Relaxed structures from a DFT study of an adlayer of Cp on Si-terminated TaSi2(10-12)

They can include metastable forms and reference structures, such as a clean host or a free molecule. Learned potentials proposed many of the starting structures, and made any amorphous part.

A slab (C20H20Si80Ta36), relaxed in rev-vdW-DF2 with the first 60 atoms held:
156
Lattice="14.3049 0 0 -1.4219 14.2341 0 0 0 25" pbc="T T F"
Si 10.787 1.638 6
Si 6.519 2.264 6.038
Si -0.297 5.197 6
Si 9.74 5.822 6.038
Si 2.923 8.755 6
Si 12.961 9.381 6.038
Si 6.144 12.314 6
Si 1.877 12.939 6.038
Si 13.721 0.529 6.488
Si 2.636 4.087 6.488
Si 5.857 7.646 6.488
Si 9.078 11.204 6.488
Ta 8.317 0.564 6.88
Si 4.068 1.101 6.86
Ta 11.538 4.123 6.88
Si 7.289 4.66 6.86
Ta 0.454 7.681 6.88
Si 10.509 8.218 6.86
Ta 3.675 11.24 6.88
Si -0.575 11.777 6.86
Ta 0.257 3.004 7.31
Ta 3.478 6.563 7.31
Ta 6.698 10.121 7.31
Ta 9.919 13.68 7.31
Ta 1.67 0.107 7.74
Ta 4.891 3.665 7.74
Ta 8.112 7.224 7.74
Ta 11.332 10.782 7.74
Si 9.069 3.049 7.759
Si 12.289 6.607 7.759
Si 1.205 10.166 7.759
Si 4.426 13.724 7.759
Si 12.182 1.921 8.132
Si 1.098 5.48 8.132
Si 4.319 9.038 8.132
Si 7.539 12.597 8.132
Si 6.761 2.045 8.581
Si 2.493 2.671 8.62
Si 9.981 5.604 8.581
Si 5.714 6.229 8.62
Si 13.202 9.162 8.581
Si 8.935 9.788 8.62
Si 2.118 12.721 8.581
Si 12.156 13.346 8.62
Si 9.695 0.936 9.069
Si 12.915 4.494 9.069
Si 1.831 8.053 9.069
Si 5.052 11.611 9.069
Si 0.042 1.508 9.442
Si 3.263 5.067 9.442
Si 6.483 8.625 9.442
Si 9.704 12.184 9.442
Ta 4.291 0.971 9.461
Ta 7.512 4.53 9.461
Ta 10.733 8.088 9.461
Ta -0.351 11.647 9.461
Ta 10.536 3.411 9.891
Ta -0.548 6.97 9.891
Ta 2.672 10.528 9.891
Ta 5.893 14.087 9.891
Ta 11.948 0.517 10.297
Si 5.042 3.465 10.302
Ta 0.863 4.076 10.299
Si 8.273 7.019 10.308
Ta 4.087 7.647 10.31
Si 11.481 10.566 10.305
Ta 7.309 11.216 10.333
Si 0.389 14.119 10.296
Si 8.181 2.319 10.704
Si 11.415 5.866 10.73
Si 0.321 9.447 10.693
Si 3.538 13 10.701
Si 12.775 3.106 11.191
Si 5.941 6.016 11.207
Si 1.686 6.638 11.167
Si 9.166 9.565 11.216
Si 4.942 10.259 11.184
Si 12.375 13.14 11.239
Si 8.159 13.821 11.201
Si 2.674 2.471 11.29
Si 5.671 1.369 11.69
Si 8.916 4.954 11.668
Si 12.107 8.519 11.669
Si 1.006 12.043 11.708
Ta 0.285 1.405 12.01
Ta 3.497 4.973 12.007
Ta 6.724 8.501 12.012
Ta 9.946 12.078 12.008
Si 10.411 1.921 12.179
Si 13.608 5.505 12.226
Si 2.547 9.014 12.232
Si 5.716 12.594 12.221
Ta 3.308 0.23 12.331
Ta 6.549 3.806 12.339
Ta 9.776 7.362 12.384
Ta 12.961 10.925 12.386
Ta 0.059 8.043 12.814
Si 12.248 0.204 12.93
Ta 7.905 0.935 12.924
Si 4.416 7.231 12.924
Si 7.65 10.777 12.947
Ta 3.262 11.594 12.897
Si 1.137 3.825 12.952
Ta 11.151 4.489 12.962
Si 7.359 6.21 13.223
Si 10.571 9.784 13.243
Si -0.488 13.351 13.239
Si 4.156 2.74 13.281
Si 8.812 3.372 13.483
Si 4.79 9.485 13.534
Si 0.94 10.419 13.532
Si 12.777 2.545 13.558
Si 1.687 6.217 13.572
Si 7.989 13.024 13.55
Si 4.132 14.064 13.551
Si 12.07 6.948 13.667
H 10.018 1.485 14.987
C 9.298 0.699 15.21
C 4.285 11.241 15.238
H 4.924 12.12 15.238
C 3.85 2.812 15.262
H 1.951 1.567 15.426
H 13.089 4.818 15.412
C 4.837 9.858 15.447
C 12.137 5.341 15.463
C 8.286 13.517 15.454
H 4.594 2.067 15.593
C 2.441 2.522 15.605
H 5 4.747 15.613
C 2.929 11.217 15.624
C 8.011 0.865 15.745
C 4.059 4.208 15.714
C 10.867 4.752 15.654
C 12.005 6.793 15.692
H 2.3 12.098 15.744
H 9.334 13.289 15.677
H 7.47 1.807 15.806
H 10.704 3.688 15.794
H 5.863 9.745 15.821
C 9.949 5.796 16.033
C 1.878 3.647 16.145
C 10.622 6.995 16.092
H 12.833 7.376 16.098
C 3.74 9.114 16.076
C 2.625 9.902 16.149
C 2.88 4.692 16.211
H 8.884 5.652 16.206
H 10.181 7.968 16.3
C 7.212 12.955 16.27
H 3.802 8.062 16.354
C 6.207 13.879 16.406
H 0.843 3.747 16.473
H 1.645 9.589 16.507
H 2.709 5.696 16.6
H 7.198 11.929 16.634
H 5.254 13.723 16.908

A slab (C20H20Si80Ta36), relaxed in rev-vdW-DF2 with the first 60 atoms held:
156
Lattice="14.3049 0 0 -1.4219 14.2341 0 0 0 25" pbc="T T F"
Si 10.787 1.638 6
Si 6.519 2.264 6.038
Si -0.297 5.197 6
Si 9.74 5.822 6.038
Si 2.923 8.755 6
Si 12.961 9.381 6.038
Si 6.144 12.314 6
Si 1.877 12.939 6.038
Si 13.721 0.529 6.488
Si 2.636 4.087 6.488
Si 5.857 7.646 6.488
Si 9.078 11.204 6.488
Ta 8.317 0.564 6.88
Si 4.068 1.101 6.86
Ta 11.538 4.123 6.88
Si 7.289 4.66 6.86
Ta 0.454 7.681 6.88
Si 10.509 8.218 6.86
Ta 3.675 11.24 6.88
Si -0.575 11.777 6.86
Ta 0.257 3.004 7.31
Ta 3.478 6.563 7.31
Ta 6.698 10.121 7.31
Ta 9.919 13.68 7.31
Ta 1.67 0.107 7.74
Ta 4.891 3.665 7.74
Ta 8.112 7.224 7.74
Ta 11.332 10.782 7.74
Si 9.069 3.049 7.759
Si 12.289 6.607 7.759
Si 1.205 10.166 7.759
Si 4.426 13.724 7.759
Si 12.182 1.921 8.132
Si 1.098 5.48 8.132
Si 4.319 9.038 8.132
Si 7.539 12.597 8.132
Si 6.761 2.045 8.581
Si 2.493 2.671 8.62
Si 9.981 5.604 8.581
Si 5.714 6.229 8.62
Si 13.202 9.162 8.581
Si 8.935 9.788 8.62
Si 2.118 12.721 8.581
Si 12.156 13.346 8.62
Si 9.695 0.936 9.069
Si 12.915 4.494 9.069
Si 1.831 8.053 9.069
Si 5.052 11.611 9.069
Si 0.042 1.508 9.442
Si 3.263 5.067 9.442
Si 6.483 8.625 9.442
Si 9.704 12.184 9.442
Ta 4.291 0.971 9.461
Ta 7.512 4.53 9.461
Ta 10.733 8.088 9.461
Ta -0.351 11.647 9.461
Ta 10.536 3.411 9.891
Ta -0.548 6.97 9.891
Ta 2.672 10.528 9.891
Ta 5.893 14.087 9.891
Ta 11.947 0.513 10.3
Si 5.042 3.464 10.302
Ta 0.862 4.074 10.297
Si 8.27 7.019 10.311
Ta 4.087 7.64 10.304
Si 11.485 10.565 10.312
Ta 7.306 11.209 10.331
Si 0.384 14.123 10.294
Si 8.18 2.32 10.702
Si 11.412 5.867 10.731
Si 0.323 9.439 10.691
Si 3.532 13.015 10.685
Si 12.773 3.105 11.192
Si 5.938 6.014 11.212
Si 1.684 6.633 11.17
Si 9.166 9.563 11.217
Si 4.933 10.248 11.196
Si 12.377 13.137 11.243
Si 8.158 13.815 11.195
Si 2.673 2.471 11.286
Si 5.661 1.371 11.692
Si 8.913 4.952 11.673
Si 12.107 8.52 11.671
Si 0.99 12.051 11.715
Ta 0.281 1.404 12.009
Ta 3.497 4.972 12.006
Ta 6.718 8.498 12.021
Ta 9.947 12.073 12.008
Si 10.407 1.917 12.185
Si 13.608 5.495 12.225
Si 2.561 9.015 12.21
Si 5.713 12.591 12.211
Ta 3.3 0.229 12.329
Ta 6.548 3.803 12.339
Ta 9.774 7.361 12.386
Ta 12.963 10.929 12.412
Ta 0.059 8.032 12.808
Si 12.239 0.2 12.937
Ta 7.892 0.926 12.914
Si 4.406 7.239 12.921
Si 7.654 10.764 12.948
Ta 3.256 11.593 12.865
Si 1.141 3.813 12.951
Ta 11.148 4.483 12.96
Si 7.356 6.206 13.225
Si 10.578 9.782 13.247
Si 4.153 2.739 13.281
Si -0.508 13.364 13.252
Si 8.809 3.362 13.486
Si 0.954 10.374 13.54
Si 7.976 13.01 13.534
Si 4.122 14.046 13.539
Si 12.767 2.536 13.559
Si 1.672 6.193 13.57
Si 4.775 9.489 13.586
Si 12.069 6.939 13.657
H 9.932 1.45 15.048
C 3.721 11.209 15.059
C 9.211 0.651 15.221
C 2.234 10.944 15.184
C 3.862 2.803 15.266
H 1.987 1.521 15.429
H 13.079 4.799 15.412
C 4.44 9.902 15.433
C 8.201 13.465 15.444
C 12.132 5.332 15.46
H 4.623 2.073 15.59
C 2.46 2.485 15.61
H 4.974 4.761 15.619
H 1.636 11.766 15.599
H 4.075 12.1 15.584
C 7.902 0.793 15.708
C 4.044 4.203 15.72
C 10.857 4.759 15.654
C 12.018 6.786 15.681
H 9.24 13.243 15.713
H 7.359 1.733 15.785
H 10.68 3.697 15.797
C 2.154 9.612 15.865
C 9.951 5.816 16.029
C 3.372 9.037 15.986
H 5.352 10.003 16.04
C 1.874 3.599 16.149
C 10.637 7.007 16.082
H 12.853 7.359 16.086
C 2.855 4.663 16.217
H 8.884 5.685 16.204
H 1.21 9.159 16.172
C 7.096 12.871 16.197
H 10.208 7.986 16.286
C 6.082 13.784 16.319
H 3.554 8.039 16.389
H 0.835 3.679 16.474
H 7.075 11.834 16.529
H 2.666 5.664 16.605
H 5.113 13.613 16.785

A slab (C20H20Si80Ta36), relaxed in rev-vdW-DF2 with the first 60 atoms held:
156
Lattice="14.3049 0 0 -1.4219 14.2341 0 0 0 25" pbc="T T F"
Si 10.787 1.638 6
Si 6.519 2.264 6.038
Si -0.297 5.197 6
Si 9.74 5.822 6.038
Si 2.923 8.755 6
Si 12.961 9.381 6.038
Si 6.144 12.314 6
Si 1.877 12.939 6.038
Si 13.721 0.529 6.488
Si 2.636 4.087 6.488
Si 5.857 7.646 6.488
Si 9.078 11.204 6.488
Ta 8.317 0.564 6.88
Si 4.068 1.101 6.86
Ta 11.538 4.123 6.88
Si 7.289 4.66 6.86
Ta 0.454 7.681 6.88
Si 10.509 8.218 6.86
Ta 3.675 11.24 6.88
Si -0.575 11.777 6.86
Ta 0.257 3.004 7.31
Ta 3.478 6.563 7.31
Ta 6.698 10.121 7.31
Ta 9.919 13.68 7.31
Ta 1.67 0.107 7.74
Ta 4.891 3.665 7.74
Ta 8.112 7.224 7.74
Ta 11.332 10.782 7.74
Si 9.069 3.049 7.759
Si 12.289 6.607 7.759
Si 1.205 10.166 7.759
Si 4.426 13.724 7.759
Si 12.182 1.921 8.132
Si 1.098 5.48 8.132
Si 4.319 9.038 8.132
Si 7.539 12.597 8.132
Si 6.761 2.045 8.581
Si 2.493 2.671 8.62
Si 9.981 5.604 8.581
Si 5.714 6.229 8.62
Si 13.202 9.162 8.581
Si 8.935 9.788 8.62
Si 2.118 12.721 8.581
Si 12.156 13.346 8.62
Si 9.695 0.936 9.069
Si 12.915 4.494 9.069
Si 1.831 8.053 9.069
Si 5.052 11.611 9.069
Si 0.042 1.508 9.442
Si 3.263 5.067 9.442
Si 6.483 8.625 9.442
Si 9.704 12.184 9.442
Ta 4.291 0.971 9.461
Ta 7.512 4.53 9.461
Ta 10.733 8.088 9.461
Ta -0.351 11.647 9.461
Ta 10.536 3.411 9.891
Ta -0.548 6.97 9.891
Ta 2.672 10.528 9.891
Ta 5.893 14.087 9.891
Ta 11.947 0.516 10.297
Si 5.04 3.463 10.301
Ta 0.866 4.079 10.298
Si 8.273 7.018 10.307
Ta 4.085 7.646 10.309
Si 11.479 10.563 10.302
Ta 7.309 11.213 10.333
Si 0.398 14.122 10.312
Si 8.18 2.32 10.701
Si 11.414 5.867 10.727
Si 0.323 9.448 10.692
Si 3.531 13.01 10.708
Si 12.77 3.11 11.2
Si 5.943 6.018 11.198
Si 1.683 6.645 11.173
Si 9.169 9.56 11.21
Si 4.939 10.254 11.182
Si 12.374 13.127 11.201
Si 8.161 13.824 11.203
Si 2.672 2.461 11.294
Si 5.641 1.387 11.722
Si 8.919 4.954 11.662
Si 12.109 8.516 11.668
Si 1.005 12.056 11.716
Ta 0.272 1.403 12.01
Ta 3.491 4.98 11.996
Ta 6.723 8.501 12.013
Ta 9.945 12.075 12.004
Si 10.415 1.923 12.168
Si 13.598 5.512 12.221
Si 2.544 9.007 12.235
Si 5.747 12.559 12.197
Ta 6.553 3.816 12.34
Ta 3.28 0.242 12.392
Ta 9.779 7.361 12.384
Ta 12.96 10.921 12.377
Ta 0.055 8.043 12.817
Si 12.274 0.177 12.936
Ta 7.907 0.931 12.92
Si 1.092 3.831 12.941
Si 4.43 7.221 12.921
Ta 3.265 11.582 12.896
Ta 11.145 4.489 12.958
Si 7.678 10.758 12.956
Si 4.209 2.791 13.233
Si 7.369 6.217 13.214
Si 10.57 9.782 13.243
Si -0.583 13.339 13.232
Si 8.812 3.37 13.478
Si 4.783 9.472 13.536
Si 0.941 10.415 13.523
Si 7.982 13.01 13.544
Si 4.205 13.982 13.491
Si 12.719 2.506 13.565
Si 1.651 6.186 13.575
Si 12.069 6.946 13.674
H 3.258 0.116 15.047
H 10.026 1.473 14.971
C 9.303 0.69 15.193
C 3.936 2.301 15.167
C 4.286 11.22 15.235
H 4.938 12.089 15.248
C 2.994 1.156 15.257
H 13.075 4.793 15.415
C 4.815 9.829 15.45
C 8.286 13.509 15.447
H 4.985 2.126 15.454
C 12.128 5.326 15.469
C 2.925 11.217 15.609
C 8.015 0.861 15.726
C 10.853 4.751 15.66
C 12.011 6.779 15.699
H 2.312 12.107 15.744
H 9.334 13.276 15.665
C 1.817 1.604 15.806
H 7.483 1.808 15.789
C 3.22 3.416 15.789
H 10.679 3.687 15.796
H 5.833 9.701 15.838
H 0.913 1.013 15.944
H 3.621 4.425 15.881
C 9.946 5.803 16.041
C 1.954 2.998 16.128
C 10.631 6.995 16.101
H 12.845 7.354 16.103
C 3.699 9.102 16.068
C 2.597 9.907 16.133
H 8.879 5.669 16.213
H 3.738 8.048 16.344
H 10.2 7.972 16.311
C 7.213 12.955 16.269
C 6.209 13.882 16.397
H 1.61 9.61 16.484
H 1.174 3.619 16.568
H 7.197 11.931 16.64
H 5.255 13.73 16.901

A slab (C30H30Si80Ta36), relaxed in rev-vdW-DF2 with the first 60 atoms held:
176
Lattice="14.3049 0 0 -1.4219 14.2341 0 0 0 25" pbc="T T F"
Si 10.787 1.638 6
Si 6.519 2.264 6.038
Si -0.297 5.197 6
Si 9.74 5.822 6.038
Si 2.923 8.755 6
Si 12.961 9.381 6.038
Si 6.144 12.314 6
Si 1.877 12.939 6.038
Si 13.721 0.529 6.488
Si 2.636 4.087 6.488
Si 5.857 7.646 6.488
Si 9.078 11.204 6.488
Ta 8.317 0.564 6.88
Si 4.068 1.101 6.86
Ta 11.538 4.123 6.88
Si 7.289 4.66 6.86
Ta 0.454 7.681 6.88
Si 10.509 8.218 6.86
Ta 3.675 11.24 6.88
Si -0.575 11.777 6.86
Ta 0.257 3.004 7.31
Ta 3.478 6.563 7.31
Ta 6.698 10.121 7.31
Ta 9.919 13.68 7.31
Ta 1.67 0.107 7.74
Ta 4.891 3.665 7.74
Ta 8.112 7.224 7.74
Ta 11.332 10.782 7.74
Si 9.069 3.049 7.759
Si 12.289 6.607 7.759
Si 1.205 10.166 7.759
Si 4.426 13.724 7.759
Si 12.182 1.921 8.132
Si 1.098 5.48 8.132
Si 4.319 9.038 8.132
Si 7.539 12.597 8.132
Si 6.761 2.045 8.581
Si 2.493 2.671 8.62
Si 9.981 5.604 8.581
Si 5.714 6.229 8.62
Si 13.202 9.162 8.581
Si 8.935 9.788 8.62
Si 2.118 12.721 8.581
Si 12.156 13.346 8.62
Si 9.695 0.936 9.069
Si 12.915 4.494 9.069
Si 1.831 8.053 9.069
Si 5.052 11.611 9.069
Si 0.042 1.508 9.442
Si 3.263 5.067 9.442
Si 6.483 8.625 9.442
Si 9.704 12.184 9.442
Ta 4.291 0.971 9.461
Ta 7.512 4.53 9.461
Ta 10.733 8.088 9.461
Ta -0.351 11.647 9.461
Ta 10.536 3.411 9.891
Ta -0.548 6.97 9.891
Ta 2.672 10.528 9.891
Ta 5.893 14.087 9.891
Ta 11.955 0.52 10.291
Si 5.057 3.455 10.306
Ta 0.865 4.068 10.276
Si 8.284 7.012 10.324
Ta 4.091 7.626 10.28
Si 11.504 10.563 10.314
Ta 7.313 11.207 10.296
Si 0.404 14.13 10.296
Si 8.181 2.312 10.704
Si 11.393 5.892 10.689
Si 0.314 9.441 10.685
Si 3.556 12.98 10.677
Si 12.775 3.076 11.149
Si 1.699 6.623 11.14
Si 4.905 10.205 11.156
Si 8.152 13.807 11.15
Si 2.678 2.48 11.304
Si 5.91 5.995 11.266
Si 9.126 9.566 11.295
Si 12.365 13.12 11.297
Si 5.687 1.362 11.712
Si 8.854 4.921 11.79
Si 12.083 8.465 11.76
Si 0.988 12.024 11.767
Ta 0.278 1.44 11.993
Ta 3.51 4.974 12.009
Ta 6.7 8.541 12.001
Ta 9.958 12.11 11.978
Si 13.628 5.442 12.128
Si 10.417 1.878 12.223
Si 2.561 9.008 12.158
Si 5.76 12.555 12.222
Ta 3.355 0.214 12.305
Ta 6.534 3.76 12.436
Ta 9.793 7.314 12.407
Ta 13.013 10.863 12.446
Ta 11.189 4.463 12.786
Ta 0.06 8.001 12.789
Ta 3.275 11.588 12.813
Si 12.233 0.333 12.908
Ta 7.943 0.873 12.869
Si 1.099 3.866 12.904
Si 4.33 7.384 12.902
Si 7.525 10.872 12.884
Si 7.365 6.386 13.212
Si 10.618 9.952 13.233
Si -0.403 13.535 13.205
Si 4.137 2.736 13.311
Si 4.192 13.953 13.5
Si 8.844 3.258 13.616
Si 1.698 6.216 13.557
Si 12.203 6.771 13.603
Si 4.887 9.76 13.574
Si 8.12 13.085 13.566
Si 1.003 10.302 13.698
Si 13.005 2.838 13.769
H 9.213 7.451 14.68
C 7.015 4.098 14.771
C -0.71 11.241 14.779
H 12.68 10.642 14.946
H 2.448 2.319 15.006
C 6.831 5.595 14.956
H 8.938 10.057 15.026
C -0.79 12.742 14.965
H 6.189 3.472 15.143
H 5.784 5.908 15.095
C 9.979 8.109 15.133
C 9.926 9.578 15.102
C 3.494 2.625 15.204
H 12.501 13.111 15.21
C 8.999 0.48 15.297
H 9.659 1.344 15.297
C 8.338 3.783 15.464
C 8.107 13.325 15.505
C 7.622 0.465 15.604
H 0.122 1.757 15.552
H 3.17 4.853 15.584
C 0.492 10.779 15.566
H 6.98 1.336 15.72
C 13.547 2.403 15.662
H 4.32 0.605 15.856
C 3.621 3.921 15.923
C 0.289 13.071 15.933
H 9.108 13.193 15.931
H 11.924 0.855 16.008
H 8.405 2.845 16.031
C 7.804 5.983 16.003
C 6.969 12.576 16.05
C 4.246 1.672 16.06
H 0.208 4.416 16.09
C 10.932 7.723 16.064
H 0.444 9.825 16.107
C 5.86 13.374 16.08
C 12.298 1.856 16.214
C 8.686 4.982 16.234
C 10.846 10.01 16.153
C 13.68 3.737 16.266
H 11.22 6.699 16.296
H 7.002 11.518 16.309
C 1.006 11.966 16.253
H 0.5 14.084 16.28
H 11.008 11.047 16.446
H 4.859 13.059 16.375
H 7.843 6.976 16.453
C 11.451 8.897 16.697
H 9.529 5.025 16.924
H 1.864 11.944 16.926
C 11.697 2.828 16.975
C 4.397 3.745 17.03
C 12.552 3.989 17.006
C 4.782 2.348 17.118
H 10.732 2.742 17.475
H 12.334 4.916 17.536
H 12.209 8.9 17.48
H 4.695 4.522 17.734
H 5.397 1.918 17.909

A slab (C30H30Si80Ta36), relaxed in rev-vdW-DF2 with the first 60 atoms held:
176
Lattice="14.3049 0 0 -1.4219 14.2341 0 0 0 25" pbc="T T F"
Si 10.787 1.638 6
Si 6.519 2.264 6.038
Si -0.297 5.197 6
Si 9.74 5.822 6.038
Si 2.923 8.755 6
Si 12.961 9.381 6.038
Si 6.144 12.314 6
Si 1.877 12.939 6.038
Si 13.721 0.529 6.488
Si 2.636 4.087 6.488
Si 5.857 7.646 6.488
Si 9.078 11.204 6.488
Ta 8.317 0.564 6.88
Si 4.068 1.101 6.86
Ta 11.538 4.123 6.88
Si 7.289 4.66 6.86
Ta 0.454 7.681 6.88
Si 10.509 8.218 6.86
Ta 3.675 11.24 6.88
Si -0.575 11.777 6.86
Ta 0.257 3.004 7.31
Ta 3.478 6.563 7.31
Ta 6.698 10.121 7.31
Ta 9.919 13.68 7.31
Ta 1.67 0.107 7.74
Ta 4.891 3.665 7.74
Ta 8.112 7.224 7.74
Ta 11.332 10.782 7.74
Si 9.069 3.049 7.759
Si 12.289 6.607 7.759
Si 1.205 10.166 7.759
Si 4.426 13.724 7.759
Si 12.182 1.921 8.132
Si 1.098 5.48 8.132
Si 4.319 9.038 8.132
Si 7.539 12.597 8.132
Si 6.761 2.045 8.581
Si 2.493 2.671 8.62
Si 9.981 5.604 8.581
Si 5.714 6.229 8.62
Si 13.202 9.162 8.581
Si 8.935 9.788 8.62
Si 2.118 12.721 8.581
Si 12.156 13.346 8.62
Si 9.695 0.936 9.069
Si 12.915 4.494 9.069
Si 1.831 8.053 9.069
Si 5.052 11.611 9.069
Si 0.042 1.508 9.442
Si 3.263 5.067 9.442
Si 6.483 8.625 9.442
Si 9.704 12.184 9.442
Ta 4.291 0.971 9.461
Ta 7.512 4.53 9.461
Ta 10.733 8.088 9.461
Ta -0.351 11.647 9.461
Ta 10.536 3.411 9.891
Ta -0.548 6.97 9.891
Ta 2.672 10.528 9.891
Ta 5.893 14.087 9.891
Ta 11.952 0.514 10.283
Si 5.061 3.453 10.318
Ta 0.865 4.091 10.283
Si 8.261 7.026 10.302
Ta 4.091 7.647 10.311
Si 11.504 10.568 10.312
Ta 7.305 11.203 10.306
Si 0.397 14.134 10.321
Si 8.181 2.318 10.707
Si 11.399 5.884 10.69
Si 0.32 9.445 10.706
Si 3.533 13.013 10.679
Si 2.682 2.45 11.246
Si 12.763 3.089 11.158
Si 1.708 6.704 11.171
Si 9.152 9.575 11.221
Si 4.915 10.199 11.15
Si 8.156 13.809 11.177
Si 5.888 6.02 11.326
Si 12.343 13.134 11.315
Si 8.874 4.928 11.694
Si 12.104 8.499 11.711
Si 1.016 12.044 11.684
Si 5.656 1.36 11.766
Ta 0.254 1.416 11.986
Ta 3.484 4.973 12.008
Ta 6.716 8.532 12
Ta 9.94 12.071 12.002
Si 10.4 1.923 12.167
Si 13.625 5.476 12.22
Si 2.511 9.018 12.204
Si 5.788 12.525 12.183
Ta 9.764 7.359 12.35
Ta 3.329 0.234 12.382
Ta 6.545 3.777 12.387
Ta 12.974 10.906 12.408
Ta 11.128 4.47 12.841
Ta 3.278 11.564 12.767
Si 12.181 0.277 12.902
Ta 7.942 0.904 12.913
Si 1.078 3.756 12.857
Ta 0.053 8.029 12.892
Si 7.564 10.838 12.921
Si 4.335 7.431 12.952
Si 4.13 2.752 13.224
Si 7.432 6.307 13.234
Si 10.557 9.777 13.229
Si -0.424 13.444 13.276
Si 8.864 3.35 13.535
Si 12.031 6.864 13.519
Si 4.264 13.845 13.498
Si 12.767 2.645 13.563
Si 1.637 5.974 13.569
Si 1.007 10.489 13.56
Si 8.099 13.077 13.564
Si 4.95 9.779 13.718
H 3.083 0.621 14.502
C 3.419 1.684 14.778
H 11.358 12.406 14.818
H 10.008 1.482 15.053
H 1.302 2.46 15.105
C 7.038 6.055 15.146
C 9.318 0.65 15.191
C 12.358 12.271 15.215
C -0.899 13.323 15.232
H 5.273 4.616 15.271
H 6.455 6.981 15.299
C 1.125 7.681 15.258
H 1.797 8.537 15.257
H 0.223 0.12 15.467
C 2.306 2.352 15.504
C 6.304 4.829 15.547
C 1.624 6.281 15.488
C 8.355 13.491 15.479
C 7.976 0.745 15.61
H 5.494 1.216 15.584
C -0.244 7.705 15.594
H 7.428 1.682 15.666
H -0.838 8.609 15.692
C 5.257 9.971 15.675
H 5.485 11.049 15.651
C 4.522 1.658 15.778
H 9.088 6.748 15.834
H 9.397 13.309 15.763
C 8.299 6 15.902
H 2.629 6.142 15.906
C 12.844 11.161 15.867
H 7.339 9.12 16.007
H 12.291 10.233 16.008
C 0.195 12.738 16.009
C 0.474 5.575 16.072
C -0.611 6.404 16.112
H 3.05 10.107 16.192
C 7.255 12.88 16.223
H 1.133 13.245 16.236
H 0.48 4.522 16.344
C 6.284 9.106 16.284
C 6.19 13.741 16.26
C 7.082 4.139 16.443
H 12.692 6.123 16.436
C 4.003 9.611 16.373
C -0.136 11.45 16.355
C 8.321 4.847 16.643
H 7.28 11.863 16.611
C 2.744 2.725 16.742
H 5.207 13.524 16.679
C 4.114 2.3 16.91
H 0.493 10.757 16.913
H 6.804 3.219 16.953
C 5.679 8.282 17.193
C 4.265 8.59 17.243
H 9.135 4.514 17.287
H 2.155 3.242 17.5
H 4.715 2.473 17.802
H 6.169 7.495 17.768
H 3.537 8.086 17.88
